Relaxed point defects in Ba2Nb5O9 (P4/mmm)

Each is one defect in a periodic cell, named by the atoms that it adds and removes. Nearby atoms may have rearranged, and its site needn't be the most stable one. Unless it was free, the lattice is the bulk crystal's, which may come from another functional.

One interstitial F atom (Ba10FNb25O45, net moment 0.7 μB), relaxed in r2SCAN with the lattice free:
81
Lattice="8.3661 -4.1934 -0.0071 4.1824 8.3853 0.013 -0.0008 0.0195 12.2729" pbc="T T T"
Nb 6.299 -2.136 0.004
O 6.296 -0.034 0.014
Nb 6.254 2.085 0.017
O 6.265 4.129 0.026
O 10.44 4.192 0.021
O 8.367 -2.161 0.067
Nb 2.094 2.024 0.121
O 4.187 2.032 0.07
F 2.082 0.634 1.712
O 2.104 2.858 1.921
O 6.293 6.274 1.938
O 6.258 -2.13 1.989
O 6.296 2.079 1.994
O 10.43 2.074 1.972
Ba 4.371 -0.089 2.111
Ba 8.351 0.036 2.071
Ba 12.348 4.096 2.111
Ba 4.226 4.237 2.07
Ba 8.334 4.186 2.061
O 8.37 -2.1 4.028
O 4.183 2.095 4.031
O 6.278 4.198 4.035
O 2.095 0.011 4.115
O 6.29 -0.006 4.061
O 10.453 0.025 4.11
Nb 2.094 2.139 4.109
O 8.36 2.097 4.054
O 10.433 4.184 4.056
O 4.175 6.291 4.055
O 8.371 6.285 4.058
Nb 6.285 -2.11 4.166
Nb 6.275 2.097 4.161
Nb 10.439 2.086 4.175
Nb 6.275 6.313 4.155
Nb 8.39 -2.101 6.148
Nb 6.272 4.2 6.139
Nb 2.093 0 6.186
O 4.183 -0.001 6.163
Nb 6.272 -0.001 6.16
O 8.365 -0.005 6.165
Nb 4.16 2.094 6.151
Nb 8.361 2.094 6.164
Nb 2.091 4.161 6.187
O 4.182 4.19 6.162
O 8.364 4.191 6.158
Nb 10.458 4.186 6.16
Nb 4.194 6.288 6.164
Nb 8.354 6.288 6.164
O 4.183 8.384 6.176
Nb 6.278 -2.098 8.145
Nb 2.093 2.101 8.195
Nb 6.274 2.086 8.152
Nb 10.452 2.109 8.153
O 6.272 4.172 8.242
Nb 6.272 6.256 8.165
O 8.367 -2.1 8.265
O 2.093 -0.012 8.31
O 6.281 -0.007 8.267
O 4.184 2.092 8.269
O 8.362 2.091 8.274
O 2.09 4.198 8.298
O 10.45 4.197 8.26
O 4.178 6.28 8.274
O 8.368 6.275 8.277
Ba 4.203 0.001 10.212
Ba 8.382 -0.023 10.241
Ba 4.169 4.174 10.246
Ba 8.355 4.185 10.234
Ba 12.537 4.19 10.216
O 6.304 -2.1 10.311
O 6.253 2.081 10.319
O 10.446 2.194 10.29
O 6.272 6.087 10.285
O 2.09 2.18 10.394
O 2.1 -0.125 11.84
O 10.449 0.109 12.108
Nb 6.283 6.334 12.241
O 8.362 2.107 12.266
Nb 10.438 2.058 12.252
O 4.175 6.301 12.27
O 8.369 6.283 12.264
